Relaxed point defects in Mg3CdSe4 (P-43m)

Each is one defect in a periodic cell, named by the atoms that it adds and removes. Nearby atoms may have rearranged, and its site needn't be the most stable one. Unless it was free, the lattice is the bulk crystal's, which may come from another functional.

One interstitial Se atom (Cd8Mg24Se33), relaxed in r2SCAN+rVV10 with the lattice free:
65
Lattice="-11.9327 -0.001 0.0338 -0.0337 -0.0009 11.9327 11.8999 12.1249 11.8979" pbc="T T T"
Se -10.405 1.467 1.505
Mg -5.966 3.007 3
Mg 0.035 2.972 2.992
Se -1.558 1.461 4.407
Se -7.441 1.467 4.468
Se 0.663 4.205 5.299
Mg -2.956 3.004 5.943
Mg -8.963 2.971 5.961
Cd -5.958 6.03 5.958
Se -4.43 1.553 7.493
Se -7.514 4.503 7.461
Se -10.378 1.46 7.553
Se -1.623 4.506 7.585
Mg -5.985 3.021 8.929
Mg 0.019 3.004 8.918
Mg 2.979 6.032 8.919
Mg 5.977 9.079 8.919
Mg -2.992 0.003 8.954
Mg -3.04 6.074 9.002
Se -7.491 1.554 10.417
Se -1.531 1.553 10.392
Se -4.438 4.469 10.401
Se 1.525 4.5 10.387
Se -1.525 7.598 10.408
Se 4.438 7.605 10.36
Cd -5.959 0.01 11.921
Mg -2.966 3.021 11.947
Cd 0.004 6.03 11.92
Cd -5.889 6.096 11.851
Mg -2.99 9.079 11.917
Mg 2.994 9.13 11.86
Mg -8.971 3.006 11.961
Se -7.387 4.521 13.349
Se 1.488 7.701 13.367
Se -1.556 10.566 13.423
Se 4.457 10.569 13.404
Se -4.455 1.554 13.453
Se -1.499 4.503 13.476
Se -4.432 7.604 13.457
Mg 3.236 6.375 14.625
Mg 8.906 12.09 14.843
Mg -2.991 6.031 14.916
Mg -0.015 9.139 14.893
Mg 6.001 9.13 14.867
Mg 2.985 12.096 14.876
Se 2.329 4.233 15.532
Se -1.62 7.709 16.329
Se 7.473 10.59 16.338
Se -4.459 4.499 16.37
Se 4.494 7.701 16.373
Se 1.503 10.588 16.358
Mg 2.968 9.139 17.876
Mg 8.875 9.132 17.879
Cd -0.04 12.117 17.901
Cd 5.969 12.097 17.896
Cd -0.316 6.441 18.177
Se -4.479 7.598 19.419
Se -1.571 10.571 19.432
Se 4.438 10.566 19.417
Se 1.532 7.709 19.481
Mg -0.052 9.131 20.918
Mg 2.984 12.089 20.888
Se 1.489 10.589 22.321
Se 7.457 10.569 22.303
Cd -0.068 12.096 23.825
